Relaxed surfaces of HC6Si6S2V (P3m1)

Miller indices refer to the conventional cell with roughly a = 3.1 Å, c = 22.0 Å. A slab's termination, or an adsorbate's site, needn't be the most stable one. Unless it was free, the lattice is the bulk crystal's, which may come from another functional.

A (0001) slab (24 C, 4 H, 8 S, 24 Si and 4 V atoms), relaxed in r2SCAN with the first 32 atoms held:
64
Lattice="5.403 0 0 0 6.2436 0 0 0 33.8986" pbc="T T F"
Si 2.675 1.564 12.427
Si 5.377 3.119 12.427
Si 2.675 4.685 12.427
Si 5.377 6.241 12.427
C 3.576 0.002 13.003
C 0.875 1.559 13.003
C 3.576 3.124 13.003
C 0.875 4.681 13.003
Si 3.576 0.001 14.926
Si 0.875 1.56 14.926
Si 3.576 3.123 14.926
Si 0.875 4.682 14.926
C 1.775 -0.001 15.518
C 4.476 1.561 15.518
C 1.775 3.121 15.518
C 4.476 4.683 15.518
Si 1.774 0 17.432
Si 4.476 1.561 17.432
Si 1.774 3.122 17.432
Si 4.476 4.683 17.432
C 5.376 0 18.029
C 2.674 1.561 18.029
C 5.376 3.122 18.029
C 2.674 4.683 18.029
Si 5.376 0 19.94
Si 2.674 1.561 19.94
Si 5.376 3.122 19.94
Si 2.674 4.683 19.94
C 3.574 0 20.539
C 0.873 1.561 20.539
C 3.574 3.122 20.539
C 0.873 4.683 20.539
S 0.811 1.589 7.282
S 3.513 3.094 7.282
S 0.811 4.71 7.282
S 3.513 6.216 7.282
V 1.735 0.048 8.745
V 4.437 1.513 8.745
V 1.735 3.17 8.745
V 4.437 4.634 8.745
S 2.635 1.586 10.27
S 5.336 3.096 10.27
S 2.635 4.708 10.27
S 5.336 6.218 10.27
Si 3.574 0 22.433
Si 0.873 1.561 22.433
Si 3.574 3.122 22.433
Si 0.873 4.683 22.433
C 1.773 0 23.053
C 4.475 1.561 23.053
C 1.773 3.122 23.053
C 4.475 4.683 23.053
Si 1.773 0 24.941
Si 4.474 1.561 24.941
Si 1.773 3.122 24.941
Si 4.474 4.683 24.941
C 5.375 0 25.523
C 2.673 1.561 25.523
C 5.375 3.122 25.523
C 2.673 4.683 25.523
H 5.375 0 26.624
H 2.673 1.561 26.624
H 5.375 3.122 26.624
H 2.673 4.683 26.624
